Relaxed structures from a DFT study of Hf on Si's site at the extrinsic stacking fault on (111) in Si (Fd-3m)

They can include metastable forms, forms that only their symmetry keeps from distorting, and reference structures, such as a clean host or a free molecule. Many lattices were held, and may come from another functional. Learned potentials proposed many of the starting structures, and made any amorphous part.

A periodic cell with the fault and a point defect at one site (1 Hf and 239 Si atoms), relaxed in r2SCAN:
240
Lattice="11.54 -6.6626 0 0 13.3252 0 0 0 31.4439" pbc="T T T"
Si 5.768 -3.33 2.339
Si 9.614 -3.332 2.342
Si 3.851 0.002 2.343
Si 7.695 -0.001 2.343
Si 1.929 3.331 2.343
Si 5.775 3.332 2.339
Si 9.62 3.327 2.342
Si 0.002 6.658 2.339
Si 3.849 6.661 2.343
Si 7.692 6.665 2.342
Si 1.924 9.989 2.343
Si 0.002 -0.001 2.576
Si 7.691 -4.44 3.127
Si 5.773 -1.111 3.129
Si 9.619 -1.111 3.129
Si 3.852 2.222 3.127
Si 7.696 2.22 3.129
Si 1.926 5.551 3.129
Si 5.772 5.551 3.129
Si 0.002 8.878 3.127
Si 3.848 8.882 3.129
Si 1.957 -1.13 3.173
Si 0.002 2.257 3.173
Si 9.587 5.533 3.173
Si 7.694 -4.442 5.483
Si 1.948 -1.125 5.517
Si 5.773 -1.113 5.486
Si 9.619 -1.109 5.486
Si 0.001 2.247 5.517
Si 3.849 2.221 5.483
Si 7.692 2.22 5.486
Si 5.77 5.55 5.486
Si 9.595 5.538 5.517
Si 1.924 5.554 5.486
Si 0.001 8.882 5.483
Si 3.85 8.882 5.486
Si 9.617 -5.552 6.271
Si 3.865 -2.231 6.294
Si 7.697 -2.221 6.269
Si 1.926 1.111 6.27
Si 5.77 1.108 6.269
Si 9.617 1.112 6.269
Si 3.846 4.441 6.269
Si 7.678 4.432 6.294
Si 0.001 4.46 6.294
Si 1.926 7.774 6.269
Si 5.772 7.771 6.269
Si 0.002 11.102 6.27
Si 9.617 -5.552 8.625
Si 3.856 -2.226 8.642
Si 7.695 -2.222 8.625
Si 1.925 1.11 8.624
Si 5.77 1.109 8.625
Si 9.617 1.111 8.624
Si 3.847 4.441 8.624
Si 7.686 4.436 8.642
Si 0.001 4.451 8.642
Si 1.925 7.773 8.625
Si 5.772 7.772 8.625
Si 0.001 11.103 8.625
Si 5.778 -3.336 9.417
Si 9.618 -3.331 9.411
Si 0.001 -0.001 9.406
Si 3.848 -0.001 9.411
Si 7.695 -0.001 9.408
Si 1.925 3.331 9.411
Si 5.764 3.327 9.417
Si 9.617 3.33 9.411
Si 0.001 6.67 9.417
Si 3.848 6.662 9.408
Si 7.694 6.662 9.411
Si 1.925 9.993 9.411
Si 5.774 -3.334 11.767
Si 9.617 -3.332 11.763
Si 0.001 -0.001 11.759
Si 3.848 0 11.762
Si 7.694 -0.001 11.761
Si 1.925 3.33 11.762
Si 5.767 3.328 11.767
Si 9.618 3.33 11.762
Si 0.001 6.666 11.767
Si 3.848 6.662 11.761
Si 7.694 6.662 11.763
Si 1.924 9.993 11.763
Si 1.924 -1.111 12.548
Si 5.772 -1.111 12.549
Si 9.618 -1.111 12.549
Si 0.001 2.22 12.548
Si 7.694 2.22 12.549
Si 1.925 5.552 12.549
Si 5.771 5.551 12.549
Si 9.618 5.552 12.548
Si 3.848 8.882 12.549
Si 7.696 -4.444 12.553
Si 3.846 2.219 12.553
Si 0.001 8.885 12.553
Si 7.695 -4.443 14.923
Si 1.925 -1.111 14.92
Si 5.771 -1.111 14.921
Si 9.618 -1.111 14.921
Si 0.001 2.22 14.92
Si 3.847 2.22 14.923
Si 7.695 2.22 14.921
Si 1.925 5.551 14.921
Si 5.771 5.552 14.921
Si 9.618 5.552 14.92
Si 0.001 8.883 14.923
Si 3.848 8.883 14.921
Si 5.771 -3.332 15.707
Si 9.618 -3.332 15.707
Si 0.001 -0.001 15.707
Si 3.848 -0.001 15.707
Si 7.695 -0.001 15.707
Si 1.924 3.33 15.707
Si 5.771 3.33 15.707
Si 9.618 3.331 15.707
Si 0.001 6.662 15.707
Si 3.848 6.662 15.707
Si 7.695 6.662 15.707
Si 1.925 9.993 15.707
Si 5.772 -3.332 18.056
Si 9.618 -3.333 18.056
Si 0.002 -0.001 18.057
Si 3.848 0 18.056
Si 7.695 -0.001 18.056
Si 1.926 3.33 18.056
Si 5.772 3.331 18.056
Si 9.619 3.331 18.056
Si 0.002 6.662 18.056
Si 3.849 6.662 18.056
Si 7.696 6.663 18.056
Si 1.924 9.993 18.056
Si 9.619 -5.553 18.843
Si 3.847 -2.221 18.838
Si 7.695 -2.222 18.842
Si 1.925 1.109 18.843
Si 5.772 1.109 18.842
Si 9.618 1.11 18.842
Si 0.002 4.44 18.838
Si 3.848 4.441 18.842
Si 7.696 4.442 18.838
Si 1.925 7.772 18.842
Si 5.772 7.772 18.842
Si 0.002 11.104 18.843
Si 9.619 -5.553 21.216
Si 3.846 -2.22 21.208
Si 7.695 -2.221 21.214
Si 1.925 1.109 21.216
Si 5.773 1.11 21.214
Si 9.619 1.109 21.215
Si 0.002 4.437 21.208
Si 3.85 4.441 21.215
Si 7.699 4.443 21.208
Si 1.926 7.771 21.214
Si 5.771 7.773 21.214
Si 0.002 11.104 21.216
Si 5.767 -3.329 21.993
Si 9.619 -3.331 22
Si 0.002 -0.001 22.005
Si 3.85 -0.001 22
Si 7.696 -0.001 22.003
Si 1.926 3.331 22
Si 5.778 3.334 21.993
Si 9.618 3.33 22
Si 0.003 6.655 21.993
Si 3.849 6.662 22.003
Si 7.695 6.661 22
Si 1.926 9.993 22
Si 5.761 -3.326 24.341
Si 5.784 3.337 24.341
Si 0.002 6.649 24.341
Si 9.617 -3.332 24.351
Si 0.002 -0.001 24.359
Si 3.85 0 24.351
Si 7.696 -0.001 24.356
Si 1.927 3.331 24.352
Si 9.619 3.328 24.352
Si 3.849 6.662 24.356
Si 7.694 6.663 24.351
Si 1.925 9.991 24.351
Si 7.682 -4.435 25.112
Si 1.928 -1.113 25.137
Si 5.771 -1.11 25.138
Si 9.618 -1.113 25.138
Si 0.003 2.222 25.138
Si 3.863 2.228 25.113
Si 7.697 2.22 25.138
Si 1.926 5.55 25.138
Si 5.773 5.553 25.138
Si 9.617 5.55 25.138
Si 0.002 8.866 25.113
Si 3.847 8.883 25.138
Si 7.676 -4.432 27.458
Si 1.931 -1.115 27.492
Si 5.773 -1.111 27.495
Si 9.618 -1.111 27.495
Si 0.002 2.226 27.493
Si 3.868 2.23 27.458
Si 7.696 2.218 27.495
Si 9.614 5.548 27.493
Si 1.927 5.551 27.495
Si 5.771 5.552 27.495
Si 0.003 8.86 27.458
Si 3.849 8.881 27.495
Si 9.593 -5.538 28.23
Si 1.952 1.124 28.231
Si 0.003 11.074 28.231
Si 3.852 -2.224 28.28
Si 7.695 -2.222 28.28
Si 5.773 1.11 28.28
Si 9.62 1.109 28.28
Si 0.002 4.444 28.281
Si 3.85 4.44 28.28
Si 7.693 4.439 28.281
Si 1.925 7.771 28.28
Si 5.772 7.772 28.28
Si 9.437 -5.449 30.558
Si 3.851 -2.223 30.636
Si 7.676 -2.199 30.639
Si 5.801 1.114 30.64
Si 9.61 1.082 30.64
Si 2.106 1.214 30.559
Si 0.002 4.442 30.636
Si 7.693 4.439 30.636
Si 3.868 4.463 30.64
Si 1.936 7.745 30.64
Si 5.744 7.777 30.64
Si 0.002 10.895 30.559
Si 5.771 -3.332 31.426
Si 9.595 -3.287 31.428
Hf 0.002 0 31.435
Si 3.899 -0.004 31.428
Si 7.696 -0.001 31.43
Si 5.773 3.33 31.426
Si 9.591 3.288 31.428
Si 1.949 3.375 31.428
Si 0.003 6.66 31.426
Si 3.849 6.662 31.43
Si 7.645 6.659 31.428
Si 1.953 9.951 31.428
